Relaxed surfaces of BRe2Fe (P63/mmc)

Miller indices refer to the conventional cell with roughly a = 2.9 Å, c = 13.7 Å. A slab's termination, or an adsorbate's site, needn't be the most stable one. Unless it was free, the lattice is the bulk crystal's, which may come from another functional.

A (10-13) slab (20 B, 20 Fe and 40 Re atoms, net moment 3.9 μB), relaxed in r2SCAN with the first 26 atoms held:
80
Lattice="5.8555 0 0 -1.4946 15.4482 0 0 0 25.5365" pbc="T T F"
Fe 1.497 8.368 10.763
Fe 4.424 8.368 10.763
Re -0.004 13.666 10.829
Re 2.923 13.666 10.829
B 0 11.72 11.667
B 2.928 11.72 11.667
Re 0.004 9.775 12.504
Re 2.932 9.775 12.504
Fe 1.431 15.073 12.57
Fe 4.359 15.073 12.57
Re 1.479 4.908 12.663
Re 4.406 4.908 12.663
B 0.021 3.375 12.768
B 2.948 3.375 12.768
Re 1.49 1.843 12.874
Re 4.418 1.843 12.874
Fe 0.043 7.125 12.967
Fe 2.971 7.125 12.967
Re 1.47 12.423 13.033
Re 4.397 12.423 13.033
B 1.474 10.478 13.87
B 4.402 10.478 13.87
Re 1.479 8.533 14.707
Re 4.406 8.533 14.707
Fe -0.022 13.83 14.773
Fe 2.905 13.83 14.773
B -0.007 5.812 7.923
B 2.919 5.839 7.941
Re 2.465 11.216 7.966
B 1.356 0.692 8.2
B 4.15 12.516 8.15
B 2.66 13.363 8.214
Fe -0.057 2.152 8.397
Fe 2.793 2.151 8.376
Re 1.447 7.301 8.408
Re 4.404 7.285 8.416
Re 1.457 4.397 8.531
Re 4.376 4.399 8.533
Re 0.422 12.591 8.465
Fe -0.029 9.468 8.849
Re 4.37 14.635 8.814
Re 1.393 14.89 8.914
Fe 2.914 9.227 9.053
Re 4.376 11.252 10.191
Re 1.477 11.07 10.328
Fe 4.42 0.845 10.418
Re 0 6.193 10.377
Re 2.928 6.215 10.37
Fe 1.353 0.901 10.477
B 1.477 4.659 10.541
B 4.378 4.669 10.544
Re -0.003 3.124 10.696
Re 2.94 3.087 10.689
Re 2.971 3.626 14.84
Re 0.029 3.663 14.847
B 1.491 2.091 14.996
B 4.447 2.082 14.993
Fe 1.615 5.849 15.06
Fe 4.404 5.905 15.118
Re 0.04 0.535 15.166
Re 2.969 0.558 15.16
Re -0.002 11.128 15.208
Re 2.953 10.947 15.346
Fe 4.416 12.971 16.484
Re 0.081 7.308 16.622
Re 2.96 7.563 16.723
Fe 1.503 12.73 16.688
Re 1.512 2.353 17.005
Re 4.448 2.351 17.003
Fe 3.026 4.598 17.14
Re 1.052 9.608 17.071
Re 0.027 14.898 17.128
Re 2.926 14.914 17.121
Fe 0.175 4.599 17.161
B 1.612 6.058 17.336
B 4.67 8.836 17.322
B 3.18 9.682 17.386
B 0.05 0.911 17.596
B 2.976 0.938 17.614
Re -0.991 10.983 17.571

A (10-12) slab (12 B, 12 Fe and 24 Re atoms, net moment 2.2 μB), relaxed in r2SCAN with the first 18 atoms held:
48
Lattice="2.9175 0 0 0 14.3817 0 0 0 28.8791" pbc="T T F"
Re 0 11.678 12.01
Re 1.459 8.976 12.119
Fe 0 14.209 12.825
Re 1.459 2.086 12.916
B 0 3.584 13.252
B 1.459 10.775 13.252
Re 1.459 5.083 13.588
Fe 0 7.341 13.679
Re 1.459 12.574 14.385
Re 0 9.872 14.494
Fe 1.459 0.724 15.2
Re 0 2.982 15.291
B 1.459 4.48 15.627
B 0 11.671 15.627
Re 0 5.979 15.963
Fe 1.459 8.237 16.054
Re 0 13.47 16.76
Re 1.459 10.769 16.869
Re 0 10.141 7.504
B 0 1.829 8.105
B 1.459 8.797 8.174
Re 1.459 0.283 8.385
Fe 0 12.514 8.396
Re 1.459 3.157 8.894
Fe 0 5.537 9.081
Re 0 8.16 9.607
Re 1.459 10.716 9.649
Re 0 1.18 10.479
Fe 1.459 13.366 10.565
B 1.459 2.679 10.863
B 0 9.816 10.875
Re 0 4.191 11.225
Fe 1.459 6.486 11.261
Fe 0 1.579 17.618
Re 1.459 3.874 17.654
B 0 5.386 18.016
B 1.459 12.631 18.005
Fe 0 9.08 18.315
Re 1.459 6.885 18.4
Re 0 11.731 19.23
Re 1.459 14.286 19.272
Fe 1.459 2.527 19.798
Re 0 4.908 19.985
Re 0 7.782 20.494
Fe 1.459 9.932 20.483
B 0 13.649 20.705
B 1.459 6.236 20.774
Re 1.459 12.305 21.375
